Relaxed structures from a DFT study of interstitial Cl in amorphous In-Ga oxide (In:Ga = 1:1)

They can include metastable forms and reference structures, such as a clean host or a free molecule. Learned potentials proposed many of the starting structures, and made any amorphous part.

A periodic cell (ClGa36In36O108, charge -1), relaxed in r2SCAN:
181
Lattice="13.2056 0 0 0 13.2056 0 0 0 13.2056" pbc="T T T"
Ga 1.838 6.453 0.132
O 6.275 8.264 0.411
In 10.567 4.629 0.462
In 0.974 3.263 0.62
Ga 12.552 8.851 0.637
O 4.429 3.158 0.776
O 7.183 3.341 0.767
Ga 5.806 4.501 0.774
O 9.085 6.303 0.87
O 2.935 7.55 1.123
Ga 2.474 9.325 1.052
In 6.62 12.684 1.117
O 9.69 2.612 1.195
Ga 7.742 9.246 1.292
O 1.584 5.12 1.388
O 11.853 11.094 1.385
O 1.731 11.963 1.481
O 4.566 0.107 1.583
In 11.319 1.445 1.671
O 0.736 9.493 1.69
O 7.807 11.084 1.683
O 9.508 9.074 1.806
O 2.111 1.899 1.883
O 5.383 5.824 1.912
In 4.946 7.933 2.026
Ga 3.96 1.836 2.056
Ga 10.156 7.277 2.104
O 11.862 8.078 2.143
O 11.121 5.473 2.23
O 3.84 9.87 2.154
O 12.839 2.768 2.422
In 9.815 11.094 2.365
Ga 0.198 11.569 2.42
O 10.109 0.003 2.63
In 8.075 2.567 2.563
O 7.014 0.807 2.779
O 6.876 8.48 2.76
In 3.704 11.82 2.788
O 12.845 0.11 2.974
Ga 0.828 1.531 3.171
In 2.285 5.813 3.297
O 6.919 4.143 3.385
Ga 13.056 8.734 3.411
In 11.971 4.357 3.701
Ga 5.449 5.347 3.706
O 4.016 7.031 3.738
O 9.373 7.062 3.779
O 4.406 1.777 3.885
O 3.822 4.424 3.905
O 1.051 7.476 3.905
O 9.578 3.354 3.959
O 0.203 10.556 4.008
In 8.515 5.225 4.113
O 2.292 12.366 4.242
Ga 5.89 0.651 4.251
O 5.118 12.154 4.411
O 0.751 4.835 4.519
Ga 7.178 8.296 4.516
O 10.367 11.077 4.524
In 11.102 13.127 4.454
O 6.647 6.478 4.734
O 1.521 1.833 4.806
O 11.839 8.668 4.947
O 11.982 2.686 5.038
O 5.623 9.265 4.952
O 11.461 5.855 5.212
Ga 4.031 3.241 5.338
Ga 10.242 7.691 5.317
O 7.603 11.77 5.314
O 8.665 8.934 5.411
Ga 2.612 0.509 5.497
Ga 10.189 2.58 5.542
In 3.943 8.131 5.468
Ga 1.546 11.079 5.466
O 9.628 0.822 5.633
O 6.777 1.339 5.726
In 0.164 6.676 5.653
Ga 11.972 10.469 5.684
Ga 5.946 10.928 5.721
O 12.4 12.393 5.828
Ga 9.034 10.671 5.931
O 5.658 3.893 5.979
O 2.877 9.866 5.95
In 0.695 3.368 6.07
O 8.758 5.297 6.112
Ga 8.056 0.163 6.445
O 3.647 1.678 6.427
O 2.248 7.036 6.357
O 2.809 4.095 6.623
O 0.352 10.288 6.703
In 6.785 5.69 6.777
O 1.916 12.535 6.796
O 4.825 6.716 6.943
In 10.611 5.216 7.122
O 10.38 7.402 7.113
O 10.644 10.333 7.103
Ga 6.554 2.72 7.164
O 10.199 3.134 7.25
Ga 3.241 5.768 7.325
O 6.316 9.985 7.354
O 12.883 4.787 7.527
O 13.198 7.701 7.507
O 8.665 11.88 7.525
Cl 5.172 12.566 7.473
In 12.992 0.018 7.626
O 0.343 1.971 7.551
In 1.746 8.916 7.576
O 7.824 1.358 8.056
O 7.405 7.235 8.059
Ga 3.426 2.165 8.234
O 7.189 4.205 8.19
In 11.423 8.633 8.436
O 11.021 0.094 8.451
O 5.223 2.458 8.479
In 5.591 8.206 8.553
Ga 10.272 11.62 8.59
In 2.813 11.975 8.64
O 3.538 8.72 8.658
In 9.767 1.815 8.827
In 7.078 11.114 8.93
O 2.526 5.854 9.008
In 0.444 6.224 8.975
O 10.152 5.755 9.063
In 13.038 3.236 9.151
Ga 8.784 7.025 9.19
O 2.18 3.002 9.32
O 0.807 12.521 9.339
O 3.293 0.653 9.35
O 1.335 9.906 9.542
O 11.573 10.555 9.6
O 9.721 8.496 9.706
In 6.29 1.358 9.844
O 10.983 3.287 9.839
O 5.347 6.448 9.861
O 12.604 7.678 9.993
O 6.533 9.433 10.027
O 9.004 11.337 10.033
In 6.432 4.694 10.092
Ga 0.031 11.05 10.152
O 3.966 11.159 10.156
O 6.769 12.637 10.408
O 12.986 1.611 10.482
Ga 2.448 4.537 10.453
O 0.521 4.766 10.468
Ga 10.068 4.864 10.643
In 3.025 9.335 10.624
In 1.737 1.199 10.675
O 7.263 2.922 10.742
O 8.245 5.966 10.751
O 9.546 1.057 10.877
O 4.322 4.097 10.892
In 9.822 9.752 11.332
Ga 8.673 12.678 11.392
Ga 4.514 6.44 11.494
O 5.033 1.342 11.639
In 11.365 2.098 11.649
In 4.571 12.552 11.565
Ga 12.131 7.253 11.659
O 2.748 5.927 11.841
O 4.349 8.277 11.754
O 11.03 5.866 11.911
O 9.681 3.681 12.019
In 6.058 9.56 11.985
O 13.157 11.453 11.999
O 2.539 13.032 12.028
O 2.188 2.825 12.118
Ga 4.06 2.79 12.172
O 5.976 5.599 12.44
O 11.458 8.88 12.383
O 8.221 9.006 12.436
O 9.943 11.584 12.426
In 8.197 2.337 12.492
In 7.76 6.867 12.609
O 2.363 10.079 12.578
O 7.847 0.322 12.869
O 0.308 7.404 12.926
O 5.604 11.368 12.903
Ga 1.619 11.743 12.86
Ga 11.627 11.991 12.946
O 11.844 0.574 13.093
O 12.239 3.336 13.115

A periodic cell (ClGa36In36O108, charge -1), relaxed in HSE06:
181
Lattice="13.2056 0 0 0 13.2056 0 0 0 13.2056" pbc="T T T"
Ga 1.858 6.454 0.133
O 6.285 8.293 0.435
In 10.589 4.609 0.456
In 0.98 3.275 0.629
Ga 12.565 8.79 0.619
O 4.466 3.141 0.77
O 7.21 3.384 0.765
Ga 5.811 4.517 0.781
O 9.106 6.297 0.86
Ga 2.468 9.353 1.041
O 2.943 7.582 1.092
In 6.641 12.7 1.105
O 9.7 2.617 1.214
Ga 7.72 9.254 1.339
O 1.616 5.124 1.394
O 11.835 11.12 1.389
O 1.709 11.946 1.47
O 4.579 0.101 1.594
In 11.31 1.429 1.674
O 0.723 9.471 1.666
O 7.814 11.097 1.679
O 9.481 9.065 1.834
O 2.115 1.916 1.892
O 5.363 5.834 1.918
In 4.928 7.942 2.024
Ga 3.965 1.83 2.053
Ga 10.151 7.26 2.109
O 11.844 8.083 2.136
O 3.835 9.888 2.142
O 11.15 5.462 2.211
O 12.825 2.763 2.409
In 9.818 11.083 2.367
Ga 0.182 11.578 2.416
In 8.073 2.6 2.561
O 10.124 13.192 2.636
O 7.019 0.838 2.76
O 6.837 8.498 2.793
In 3.725 11.82 2.797
O 12.845 0.115 2.986
Ga 0.817 1.542 3.164
In 2.281 5.811 3.318
O 6.921 4.174 3.377
Ga 13.047 8.735 3.398
In 11.986 4.377 3.698
Ga 5.45 5.365 3.708
O 3.991 7.058 3.732
O 9.392 7.024 3.788
O 4.422 1.791 3.875
O 3.831 4.454 3.939
O 1.017 7.456 3.894
O 9.545 3.362 3.979
O 0.21 10.552 3.99
Ga 5.902 0.659 4.24
In 8.498 5.221 4.164
O 2.317 12.358 4.241
O 5.149 12.156 4.391
O 0.755 4.837 4.528
Ga 7.149 8.3 4.545
O 10.361 11.063 4.518
In 11.094 13.096 4.456
O 1.5 1.832 4.801
O 6.631 6.482 4.759
O 11.833 8.672 4.936
O 11.985 2.727 5.028
O 5.613 9.27 5
O 11.471 5.844 5.226
Ga 4.045 3.247 5.347
Ga 10.241 7.695 5.315
O 7.615 11.766 5.324
O 8.66 8.926 5.403
Ga 2.595 0.517 5.488
Ga 10.202 2.582 5.532
In 3.933 8.131 5.473
Ga 1.55 11.069 5.454
O 9.647 0.826 5.622
O 6.782 1.322 5.729
In 0.157 6.684 5.653
Ga 11.973 10.458 5.694
Ga 5.958 10.941 5.733
O 12.382 12.381 5.838
O 2.861 9.849 5.947
Ga 9.035 10.662 5.932
O 5.674 3.877 5.991
In 0.686 3.366 6.072
O 8.731 5.291 6.15
O 2.241 7.041 6.349
Ga 8.076 0.17 6.441
O 3.625 1.687 6.417
O 2.814 4.098 6.629
O 0.36 10.28 6.689
In 6.764 5.69 6.808
O 1.907 12.537 6.773
O 4.815 6.724 6.948
In 10.602 5.212 7.122
O 10.392 7.387 7.105
O 10.637 10.317 7.095
Ga 6.561 2.71 7.18
O 10.207 3.132 7.24
Ga 3.234 5.776 7.313
O 6.353 10.008 7.367
Cl 5.141 12.551 7.45
O 0.337 1.966 7.549
O 12.887 4.773 7.538
O 13.202 7.698 7.503
O 8.684 11.891 7.519
In 13.001 0.009 7.625
In 1.741 8.918 7.586
O 7.854 1.381 8.047
O 7.386 7.234 8.084
Ga 3.426 2.178 8.225
O 7.128 4.213 8.226
O 11.038 0.077 8.444
In 11.404 8.608 8.439
O 5.231 2.386 8.467
In 5.593 8.233 8.564
O 3.55 8.767 8.644
Ga 10.284 11.605 8.583
In 2.821 12.023 8.606
In 9.806 1.8 8.807
In 7.106 11.126 8.932
O 2.527 5.884 8.996
In 0.449 6.214 8.956
O 10.082 5.707 9.054
In 13.07 3.232 9.156
Ga 8.757 7.005 9.221
O 3.239 0.678 9.332
O 2.201 3.029 9.321
O 0.806 12.43 9.291
O 1.271 9.758 9.6
O 11.57 10.521 9.581
O 9.708 8.474 9.712
O 11.015 3.27 9.833
In 6.311 1.374 9.868
O 5.351 6.473 9.885
O 12.529 7.59 9.961
O 6.492 9.483 10.034
O 9.019 11.324 10.022
In 6.425 4.718 10.128
Ga 0.032 10.991 10.143
O 3.903 11.204 10.148
Ga 2.477 4.573 10.432
O 6.812 12.66 10.381
O 13.017 1.595 10.472
O 0.552 4.768 10.452
Ga 10.085 4.836 10.64
In 3.032 9.359 10.611
In 1.763 1.237 10.704
O 7.223 2.94 10.797
O 8.234 5.965 10.784
O 9.565 1.058 10.851
O 4.33 4.096 10.89
In 9.819 9.737 11.327
Ga 8.687 12.688 11.367
Ga 4.527 6.492 11.514
O 4.997 1.326 11.608
In 11.391 2.084 11.636
Ga 12.122 7.223 11.649
In 4.536 12.548 11.577
O 2.774 5.941 11.843
O 4.361 8.324 11.751
O 11.03 5.835 11.909
O 9.71 3.65 12.015
In 6.081 9.572 12
O 13.142 11.457 11.981
O 2.52 13.04 12.037
O 2.203 2.818 12.149
Ga 4.071 2.796 12.17
O 11.467 8.857 12.37
O 8.22 8.992 12.422
O 9.945 11.575 12.395
In 8.21 2.349 12.507
O 5.971 5.638 12.465
In 7.775 6.878 12.628
O 2.361 10.098 12.569
Ga 1.594 11.746 12.85
O 7.858 0.339 12.851
O 0.303 7.359 12.912
O 5.629 11.397 12.876
Ga 11.618 11.986 12.939
O 11.811 0.571 13.091
O 12.265 3.33 13.093
